Relaxed crystal structures

Sr2TaNb4O9 (P4/mmm), relaxed in r2SCAN+rVV10:
{"group": "P4/mmm", "cell": {"a": 4.138, "c": 12.019}, "sites": [["Sr", "2g", 0, 0, 0.1749], ["Ta", "1c", 0.5, 0.5, 0], ["Nb", "2e", 0, 0.5, 0.5], ["Nb", "2h", 0.5, 0.5, 0.3361], ["O", "1b", 0, 0, 0.5], ["O", "2f", 0, 0.5, 0], ["O", "2h", 0.5, 0.5, 0.1606], ["O", "4i", 0, 0.5, 0.3221]]}

Li2Sr3Nb4O13 (I4/mmm), relaxed in r2SCAN+rVV10:
{"group": "I4/mmm", "cell": {"a": 3.993, "c": 33.857}, "sites": [["Li", "4d", 0, 0.5, 0.25], ["Sr", "2a", 0, 0, 0], ["Sr", "4e", 0, 0, 0.1235], ["Nb", "4e", 0, 0, 0.3186], ["Nb", "4e", 0, 0, 0.4402], ["O", "2b", 0, 0, 0.5], ["O", "4e", 0, 0, 0.2639], ["O", "4e", 0, 0, 0.3817], ["O", "8g", 0, 0.5, 0.0586], ["O", "8g", 0, 0.5, 0.1747]]}
